Relaxed structures: ThOI2

In ThOI2, every Th atom was replaced by Ti, Zr, Ce or Hf. Each began in the structure of ThOI2, and the atoms and the lattice relaxed within its symmetry.

TiOI2 (R3m), relaxed in rev-vdW-DF2 (VASP):
{"group": "R3m", "cell": {"a": 3.557, "c": 24.019}, "sites": [["I", "3a", 0, 0, 0.2403], ["I", "3a", 0, 0, 0.4262], ["O", "3a", 0, 0, 0.6666], ["Ti", "3a", 0, 0, 0]]}

ZrOI2 (R3m), relaxed in rev-vdW-DF2 (VASP):
{"group": "R3m", "cell": {"a": 3.727, "c": 24.078}, "sites": [["I", "3a", 0, 0, 0.5728], ["I", "3a", 0, 0, 0.7607], ["O", "3a", 0, 0, 0.3334], ["Zr", "3a", 0, 0, 0.0001]]}

HfOI2 (R3m), relaxed in rev-vdW-DF2 (VASP):
{"group": "R3m", "cell": {"a": 3.703, "c": 24.001}, "sites": [["Hf", "3a", 0, 0, 0.0001], ["I", "3a", 0, 0, 0.5731], ["I", "3a", 0, 0, 0.7604], ["O", "3a", 0, 0, 0.3334]]}

ZrOI2 (R3m), held on the lattice of ThOI2, relaxed in rev-vdW-DF2 (VASP):
{"group": "R3m", "cell": {"a": 4.034, "c": 24.436}, "sites": [["I", "3a", 0, 0, 0.5798], ["I", "3a", 0, 0, 0.7537], ["O", "3a", 0, 0, 0.3334], ["Zr", "3a", 0, 0, 0.0001]]}
